Relaxed structures from a DFT study of an N vacancy near the interface of pseudomorphic Al0.25Ga0.75N on GaN(0001)

They can include metastable forms and reference structures, such as a clean host or a free molecule. Learned potentials proposed many of the starting structures, and made any amorphous part.

A periodic cell (Al40Ga280N319, charge +2, net moment 1 μB), relaxed in HSE06:
639
Lattice="12.7344 11.0283 0 -12.7344 11.0283 0 0 0 25.7721" pbc="T T T"
N -0.002 1.841 0.717
N -4.779 4.594 0.712
N -1.591 4.594 0.717
N 1.589 4.594 0.72
N 4.776 4.594 0.717
N -6.369 7.352 0.668
N -3.186 7.355 0.713
N -0.001 7.353 0.673
N 3.182 7.355 0.717
N 6.367 7.353 0.669
N -11.142 10.107 0.713
N -7.962 10.108 0.713
N -4.775 10.108 0.713
N -1.596 10.109 0.713
N 1.592 10.109 0.714
N 4.773 10.109 0.713
N 7.96 10.108 0.713
N 11.139 10.107 0.713
N -9.552 12.867 0.673
N -6.368 12.868 0.713
N -3.185 12.867 0.668
N -0.001 12.869 0.712
N 3.182 12.867 0.667
N 6.366 12.869 0.712
N 9.549 12.866 0.669
N -4.778 15.623 0.713
N -1.591 15.622 0.712
N 1.589 15.622 0.711
N 4.776 15.622 0.711
N -3.184 18.383 0.712
N -0.001 18.38 0.667
N 3.182 18.382 0.712
Ga -3.188 3.67 1.331
Ga -0.002 3.676 1.347
Ga 3.183 3.67 1.334
Ga -4.783 6.436 1.332
Ga -1.591 6.437 1.331
Ga 1.586 6.437 1.334
Ga 4.781 6.438 1.331
Ga -9.552 9.188 1.345
Ga -6.368 9.184 1.332
Ga -3.186 9.191 1.345
Ga -0.002 9.188 1.331
Ga 3.183 9.194 1.345
Ga 6.367 9.186 1.332
Ga 9.549 9.19 1.345
Ga -11.139 11.947 1.331
Ga -7.963 11.948 1.331
Ga -4.771 11.95 1.332
Ga 7.961 11.95 1.332
Ga 11.134 11.948 1.331
Ga -1.597 11.952 1.332
Ga 1.595 11.952 1.332
Ga 4.769 11.952 1.332
Ga -6.365 14.703 1.345
Ga -3.183 14.699 1.332
Ga -0.001 14.705 1.345
Ga 3.182 14.699 1.332
Ga 6.364 14.704 1.345
Ga -4.78 17.464 1.332
Ga -1.588 17.464 1.332
Ga 1.586 17.463 1.332
Ga 4.778 17.464 1.332
Ga -0.002 20.211 1.332
N -3.188 3.673 3.293
N -0.002 3.676 3.311
N 3.183 3.674 3.303
N -4.779 6.434 3.292
N -1.594 6.436 3.293
N 1.589 6.435 3.303
N 4.778 6.436 3.294
N -9.552 9.189 3.3
N -6.368 9.188 3.292
N -3.185 9.191 3.301
N -0.002 9.191 3.293
N 3.183 9.193 3.302
N 6.366 9.189 3.293
N 9.549 9.19 3.3
N -11.142 11.946 3.293
N -7.96 11.947 3.293
N -4.774 11.948 3.293
N -1.595 11.949 3.292
N 1.592 11.949 3.292
N 4.772 11.949 3.292
N 7.959 11.948 3.293
N 11.137 11.947 3.293
N -6.366 14.704 3.301
N -3.184 14.702 3.292
N -0.001 14.704 3.3
N 3.182 14.702 3.292
N 6.365 14.704 3.3
N -4.778 17.462 3.293
N -1.591 17.462 3.292
N 1.589 17.462 3.292
N 4.776 17.462 3.292
N -0.002 20.215 3.292
Ga -0.003 1.829 3.916
Ga -4.78 4.596 3.923
Ga -1.602 4.598 3.916
Ga 1.591 4.596 3.92
Ga 4.781 4.598 3.916
Ga -6.371 7.352 3.927
Ga -3.19 7.354 3.923
Ga -0.007 7.358 3.919
Ga 3.188 7.357 3.916
Ga 6.37 7.355 3.926
Ga -11.145 10.104 3.923
Ga -7.959 10.106 3.924
Ga -4.779 10.11 3.924
Ga -1.594 10.113 3.924
Ga 1.59 10.114 3.924
Ga 4.777 10.113 3.924
Ga 7.958 10.11 3.924
Ga 11.142 10.106 3.923
Ga -9.55 12.858 3.919
Ga -6.366 12.864 3.923
Ga -3.184 12.867 3.928
Ga -0.001 12.867 3.925
Ga 3.182 12.868 3.928
Ga 6.365 12.866 3.924
Ga 9.547 12.865 3.926
Ga -4.772 15.625 3.924
Ga -1.592 15.624 3.924
Ga 1.591 15.624 3.925
Ga 4.771 15.624 3.924
Ga -3.183 18.379 3.924
Ga -0.001 18.378 3.928
Ga 3.182 18.377 3.924
N -0.003 1.829 5.884
N -4.78 4.596 5.885
N -1.603 4.598 5.884
N 1.59 4.595 5.913
N 4.782 4.598 5.885
N -6.37 7.352 5.886
N -3.188 7.353 5.885
N -0.008 7.359 5.886
N 3.189 7.358 5.885
N 6.368 7.353 5.887
N -11.144 10.107 5.885
N -7.96 10.106 5.885
N -4.778 10.11 5.885
N -1.595 10.112 5.886
N 1.59 10.111 5.887
N 4.776 10.112 5.886
N 7.958 10.11 5.885
N 11.141 10.106 5.885
N -9.55 12.858 5.886
N -6.368 12.865 5.886
N -3.185 12.867 5.886
N -0.002 12.866 5.885
N 3.182 12.867 5.886
N 6.366 12.867 5.885
N 9.549 12.866 5.888
N -4.774 15.624 5.886
N -1.592 15.623 5.884
N 1.591 15.623 5.884
N 4.772 15.624 5.884
N -3.184 18.379 5.885
N -0.001 18.379 5.886
N 3.182 18.379 5.884
Ga -3.197 3.674 6.513
Ga -0.028 3.661 6.469
Ga 3.208 3.662 6.471
Ga -4.781 6.434 6.515
Ga -1.602 6.438 6.51
Ga 4.782 6.438 6.51
Ga 1.591 6.463 6.471
Ga -9.552 9.185 6.515
Ga -6.368 9.188 6.516
Ga -3.188 9.193 6.515
Ga -0.005 9.203 6.514
Ga 3.185 9.202 6.513
Ga 6.368 9.193 6.516
Ga 9.548 9.187 6.516
Ga -11.144 11.937 6.51
Ga -7.952 11.938 6.513
Ga -4.774 11.946 6.516
Ga 7.954 11.946 6.516
Ga 11.133 11.938 6.513
Ga -1.593 11.951 6.516
Ga 1.59 11.952 6.517
Ga 4.774 11.951 6.516
Ga -6.357 14.701 6.513
Ga -3.18 14.705 6.516
Ga 0 14.705 6.517
Ga 3.181 14.706 6.517
Ga 6.361 14.705 6.516
Ga -4.772 17.462 6.516
Ga -1.592 17.46 6.517
Ga 1.591 17.459 6.517
Ga 4.772 17.46 6.517
Ga -0.002 20.214 6.516
N -3.187 3.676 8.476
N -0.016 3.668 8.479
N 3.195 3.669 8.478
N -4.777 6.433 8.476
N -1.594 6.434 8.476
N 1.59 6.448 8.478
N 4.774 6.433 8.477
N -9.552 9.189 8.478
N -6.368 9.19 8.476
N -3.186 9.191 8.478
N -0.001 9.192 8.478
N 3.182 9.191 8.48
N 6.366 9.191 8.476
N 9.548 9.189 8.478
N -11.144 11.946 8.476
N -7.959 11.947 8.477
N -4.777 11.947 8.476
N -1.593 11.948 8.476
N 1.59 11.947 8.477
N 4.774 11.948 8.476
N 7.957 11.947 8.476
N 11.14 11.946 8.476
N -6.368 14.704 8.48
N -3.184 14.704 8.476
N -0.001 14.704 8.478
N 3.182 14.704 8.476
N 6.364 14.704 8.478
N -4.776 17.461 8.476
N -1.593 17.461 8.476
N 1.591 17.461 8.476
N 4.773 17.461 8.476
N -0.001 20.218 8.476
Ga 1.589 4.594 8.801
Ga -0.004 1.815 9.096
Ga -4.785 4.597 9.106
Ga -1.615 4.605 9.096
Ga 4.792 4.604 9.097
Ga -6.372 7.351 9.108
Ga -3.195 7.356 9.109
Ga -0.019 7.364 9.095
Ga 3.199 7.363 9.097
Ga 6.375 7.357 9.107
Ga -11.145 10.098 9.109
Ga -7.958 10.102 9.107
Ga -4.78 10.11 9.11
Ga -1.597 10.117 9.107
Ga 1.589 10.117 9.108
Ga 4.78 10.117 9.107
Ga 7.958 10.11 9.11
Ga 11.141 10.101 9.106
Ga -9.551 12.845 9.095
Ga -6.363 12.862 9.108
Ga -3.184 12.868 9.108
Ga -0.001 12.868 9.111
Ga 3.182 12.869 9.109
Ga 6.364 12.866 9.11
Ga 9.544 12.863 9.105
Ga -4.767 15.626 9.107
Ga -1.591 15.624 9.111
Ga 1.591 15.624 9.111
Ga 4.77 15.624 9.111
Ga -3.181 18.378 9.111
Ga -0.001 18.376 9.109
Ga 3.181 18.375 9.111
N 0.007 1.833 11.061
N -4.777 4.6 11.066
N -1.594 4.605 11.061
N 4.768 4.605 11.063
N -3.183 7.349 11.069
N -0.007 7.345 11.057
N 3.188 7.342 11.063
N -6.369 7.352 11.064
N 6.364 7.351 11.064
N -11.146 10.114 11.069
N -7.961 10.106 11.067
N -4.782 10.111 11.07
N -1.596 10.111 11.067
N 1.588 10.107 11.07
N 4.782 10.111 11.067
N 7.958 10.111 11.07
N 11.146 10.106 11.067
N -9.561 12.866 11.057
N -6.372 12.865 11.07
N -3.187 12.867 11.065
N -0.002 12.862 11.07
N 3.183 12.865 11.065
N 6.368 12.865 11.07
N 9.553 12.868 11.064
N -4.772 15.629 11.067
N -1.595 15.625 11.07
N 1.593 15.624 11.07
N 4.771 15.625 11.07
N -3.184 18.377 11.07
N 0 18.38 11.065
N 3.181 18.377 11.07
Ga -3.22 3.667 11.713
Ga -4.785 6.438 11.711
Ga -1.607 6.444 11.723
Ga 4.792 6.444 11.723
Ga -9.554 9.182 11.7
Ga -6.367 9.183 11.711
Ga -3.191 9.193 11.7
Ga -0.013 9.222 11.714
Ga 3.194 9.224 11.702
Ga 6.372 9.191 11.712
Ga 9.548 9.185 11.7
Ga -11.142 11.93 11.723
Ga -7.94 11.921 11.714
Ga -4.77 11.946 11.711
Ga 7.954 11.946 11.711
Ga 11.117 11.921 11.713
Ga -1.597 11.955 11.711
Ga 1.592 11.957 11.711
Ga 4.774 11.955 11.711
Ga -6.334 14.698 11.702
Ga -3.177 14.703 11.711
Ga 0 14.705 11.699
Ga 3.181 14.703 11.71
Ga 6.358 14.705 11.699
Ga -4.773 17.466 11.712
Ga -1.589 17.461 11.711
Ga 1.589 17.459 11.711
Ga 4.774 17.461 11.711
Ga 0 20.208 11.712
Ga -0.17 3.58 11.762
Ga 3.352 3.576 11.779
Ga 1.589 6.63 11.778
N 0.002 3.679 13.645
N -9.552 9.19 13.646
N -3.186 9.191 13.645
N 3.183 9.187 13.643
N 9.551 9.191 13.646
N -6.372 14.706 13.643
N -0.002 14.703 13.646
N 6.367 14.704 13.645
N -3.18 3.644 13.666
N 3.183 3.642 13.672
N -4.806 6.451 13.669
N -1.563 6.451 13.67
N 1.561 6.452 13.672
N 4.805 6.451 13.671
N -6.37 9.157 13.67
N -0.001 9.152 13.666
N 6.367 9.156 13.669
N -11.113 11.965 13.671
N -7.994 11.967 13.666
N -4.749 11.966 13.669
N -1.624 11.963 13.669
N 1.621 11.962 13.669
N 4.745 11.964 13.669
N 7.991 11.966 13.669
N 11.116 11.968 13.666
N -3.186 14.67 13.669
N 3.183 14.668 13.67
N -4.807 17.479 13.669
N -1.563 17.479 13.67
N 1.56 17.479 13.67
N 4.804 17.479 13.67
N -0.001 20.184 13.67
Ga 0.001 1.818 14.309
Ga -4.785 4.597 14.294
Ga -1.611 4.608 14.309
Ga 1.59 4.595 14.297
Ga 4.799 4.608 14.312
Al -6.372 7.352 14.277
Ga -3.195 7.36 14.295
Al -0.021 7.363 14.294
Ga 3.205 7.368 14.312
Al 6.376 7.358 14.281
Ga -11.142 10.097 14.296
Ga -7.962 10.102 14.294
Ga -4.777 10.11 14.292
Ga -1.6 10.113 14.294
Ga 1.592 10.113 14.295
Ga 4.778 10.114 14.294
Ga 7.962 10.11 14.293
Ga 11.14 10.102 14.294
Al -9.553 12.845 14.295
Ga -6.365 12.867 14.295
Al -3.185 12.867 14.277
Ga -0.001 12.869 14.291
Al 3.183 12.867 14.277
Ga 6.366 12.869 14.292
Al 9.548 12.866 14.28
Ga -4.771 15.625 14.294
Ga -1.589 15.622 14.291
Ga 1.589 15.622 14.29
Ga 4.774 15.622 14.291
Ga -3.181 18.382 14.292
Al -0.001 18.377 14.277
Ga 3.182 18.378 14.291
N 0 1.876 16.246
N -4.804 4.578 16.244
N -1.56 4.578 16.246
N 1.561 4.578 16.234
N 4.803 4.578 16.248
N -6.367 7.353 16.169
N -3.183 7.387 16.244
N 0 7.351 16.173
N 3.182 7.386 16.248
N 6.364 7.352 16.17
N -11.113 10.094 16.245
N -7.99 10.094 16.245
N -4.746 10.092 16.244
N -1.622 10.09 16.244
N 1.621 10.09 16.244
N 4.743 10.09 16.244
N 7.988 10.092 16.244
N 11.111 10.094 16.244
N -9.553 12.869 16.173
N -6.37 12.903 16.243
N -3.185 12.866 16.169
N -0.001 12.9 16.244
N 3.183 12.865 16.169
N 6.367 12.901 16.244
N 9.552 12.868 16.168
N -4.809 15.606 16.244
N -1.563 15.606 16.244
N 1.56 15.606 16.244
N 4.805 15.606 16.244
N -3.186 18.416 16.244
N -0.001 18.382 16.169
N 3.183 18.417 16.244
Al -9.551 9.189 16.85
Al -3.185 9.192 16.85
Al 9.549 9.19 16.849
Al -0.001 14.705 16.847
Al 6.365 14.704 16.848
Ga -3.188 3.666 16.858
Al -0.002 3.677 16.856
Ga 3.184 3.667 16.862
Ga -4.786 6.438 16.854
Ga -1.589 6.44 16.862
Ga 1.583 6.44 16.862
Ga 4.786 6.441 16.863
Ga -6.368 9.181 16.854
Ga -0.001 9.187 16.858
Al 3.183 9.195 16.854
Ga 6.367 9.183 16.855
Ga -11.136 11.948 16.862
Ga -7.964 11.95 16.858
Ga 11.13 11.95 16.858
Ga -4.767 11.951 16.854
Ga -1.6 11.953 16.853
Ga 1.598 11.954 16.853
Ga 4.766 11.953 16.853
Ga 7.964 11.952 16.854
Al -6.364 14.703 16.854
Ga -3.183 14.696 16.853
Ga 3.182 14.696 16.851
Ga -4.782 17.466 16.855
Ga -1.585 17.465 16.852
Ga 1.583 17.465 16.852
Ga 4.781 17.465 16.852
Ga -0.002 20.208 16.854
N 0.001 3.678 18.739
N -9.552 9.192 18.738
N -3.185 9.19 18.738
N 3.182 9.189 18.74
N 9.55 9.191 18.738
N -6.37 14.705 18.74
N -0.001 14.704 18.736
N 6.367 14.705 18.737
N -3.183 3.639 18.807
N 3.181 3.64 18.808
N -4.808 6.452 18.806
N -1.56 6.452 18.809
N 1.558 6.451 18.808
N 4.806 6.452 18.81
N -6.369 9.154 18.806
N -0.001 9.152 18.808
N 6.366 9.153 18.807
N -11.111 11.967 18.809
N -7.993 11.967 18.808
N -4.745 11.966 18.806
N -1.626 11.965 18.806
N 1.623 11.965 18.806
N 4.743 11.965 18.806
N 7.992 11.967 18.806
N 11.11 11.968 18.807
N -3.186 14.667 18.806
N 3.183 14.666 18.805
N -4.809 17.48 18.807
N -1.561 17.481 18.805
N 1.558 17.481 18.805
N 4.807 17.481 18.805
N -0.001 20.182 18.806
Ga -0.001 1.846 19.419
Ga -4.784 4.592 19.415
Ga -1.587 4.591 19.419
Ga 1.584 4.591 19.422
Ga 4.782 4.591 19.419
Al -6.369 7.352 19.412
Ga -3.186 7.361 19.416
Al -0.001 7.353 19.417
Ga 3.183 7.362 19.419
Al 6.368 7.354 19.415
Ga -11.137 10.104 19.416
Ga -7.967 10.104 19.416
Ga -4.77 10.106 19.414
Ga -1.601 10.106 19.416
Ga 1.598 10.107 19.417
Ga 4.769 10.107 19.416
Ga 7.966 10.106 19.415
Ga 11.135 10.105 19.415
Al -9.552 12.866 19.417
Ga -6.367 12.874 19.417
Al -3.185 12.867 19.412
Ga -0.001 12.875 19.413
Al 3.183 12.867 19.411
Ga 6.366 12.875 19.414
Al 9.549 12.866 19.415
Ga -4.782 15.62 19.416
Ga -1.586 15.62 19.413
Ga 1.584 15.619 19.412
Ga 4.781 15.62 19.413
Ga -3.184 18.389 19.414
Al -0.001 18.38 19.411
Ga 3.182 18.388 19.413
N -6.368 7.353 21.299
N 0 7.352 21.303
N 6.366 7.352 21.302
N -9.552 12.868 21.303
N -3.185 12.866 21.299
N 3.183 12.866 21.299
N 9.55 12.867 21.301
N -0.001 18.381 21.299
N -0.001 1.877 21.372
N -4.808 4.577 21.37
N -1.56 4.577 21.372
N 1.559 4.577 21.374
N 4.806 4.577 21.372
N -3.184 7.389 21.37
N 3.182 7.389 21.372
N -11.112 10.092 21.37
N -7.992 10.091 21.37
N -4.744 10.091 21.369
N -1.625 10.09 21.37
N 1.623 10.09 21.371
N 4.742 10.09 21.37
N 7.99 10.091 21.369
N 11.109 10.092 21.37
N -6.368 12.904 21.371
N -0.001 12.903 21.368
N 6.366 12.904 21.369
N -4.809 15.605 21.37
N -1.561 15.605 21.368
N 1.558 15.605 21.367
N 4.807 15.605 21.368
N -3.185 18.418 21.369
N 3.183 18.418 21.368
Ga -3.185 3.667 21.976
Al -0.001 3.676 21.98
Ga 3.183 3.667 21.979
Ga -4.785 6.438 21.974
Ga -1.586 6.438 21.977
Ga 1.583 6.438 21.979
Ga 4.783 6.438 21.977
Al -9.552 9.19 21.975
Ga -6.368 9.181 21.974
Al -3.185 9.191 21.976
Ga -0.001 9.182 21.976
Al 3.183 9.191 21.977
Ga 6.366 9.182 21.975
Al 9.55 9.19 21.975
Ga -11.136 11.951 21.977
Ga -7.967 11.951 21.976
Ga -4.768 11.952 21.974
Ga -1.6 11.952 21.974
Ga 1.598 11.953 21.974
Ga 4.766 11.952 21.974
Ga 7.965 11.952 21.974
Ga 11.133 11.951 21.976
Al -6.367 14.704 21.977
Ga -3.184 14.696 21.974
Al -0.001 14.705 21.973
Ga 3.182 14.696 21.972
Al 6.365 14.704 21.974
Ga -4.783 17.466 21.975
Ga -1.585 17.466 21.973
Ga 1.583 17.466 21.972
Ga 4.782 17.466 21.973
Ga -0.001 20.209 21.974
N -3.185 3.637 23.931
N 3.182 3.637 23.935
N -0.001 3.677 23.872
N -4.811 6.453 23.93
N -1.559 6.453 23.933
N 1.556 6.453 23.935
N 4.808 6.453 23.933
N -9.552 9.19 23.867
N -6.369 9.151 23.93
N -3.185 9.191 23.868
N -0.001 9.151 23.932
N 3.182 9.19 23.87
N 6.366 9.151 23.93
N 9.55 9.191 23.867
N -11.11 11.968 23.933
N -7.995 11.967 23.932
N -4.742 11.967 23.93
N -1.627 11.967 23.929
N 1.625 11.967 23.93
N 4.74 11.967 23.929
N 7.992 11.967 23.93
N 11.108 11.967 23.931
N -6.369 14.705 23.87
N -3.185 14.665 23.929
N -0.001 14.704 23.866
N 3.182 14.665 23.928
N 6.366 14.704 23.867
N -4.811 17.481 23.93
N -1.559 17.481 23.929
N 1.556 17.481 23.928
N 4.808 17.481 23.929
N -0.001 20.179 23.93
Ga -0.002 1.843 24.533
Ga -4.782 4.593 24.53
Ga -1.589 4.593 24.533
Ga 1.586 4.593 24.535
Ga 4.779 4.593 24.533
Al -6.369 7.352 24.539
Ga -3.186 7.358 24.531
Al -0.001 7.353 24.543
Ga 3.183 7.358 24.533
Al 6.367 7.353 24.541
Ga -11.139 10.105 24.53
Ga -7.965 10.106 24.53
Ga -4.773 10.107 24.53
Ga -1.598 10.108 24.531
Ga 1.595 10.108 24.531
Ga 4.771 10.108 24.531
Ga 7.963 10.107 24.53
Ga 11.137 10.106 24.53
Al -9.552 12.866 24.543
Ga -6.368 12.871 24.531
Al -3.184 12.867 24.54
Ga -0.001 12.872 24.53
Al 3.182 12.867 24.539
Ga 6.366 12.872 24.53
Al 9.549 12.866 24.54
Ga -4.78 15.621 24.531
Ga -1.588 15.621 24.53
Ga 1.586 15.621 24.529
Ga 4.778 15.621 24.529
Ga -3.184 18.385 24.53
Al -0.001 18.38 24.539
Ga 3.182 18.385 24.53
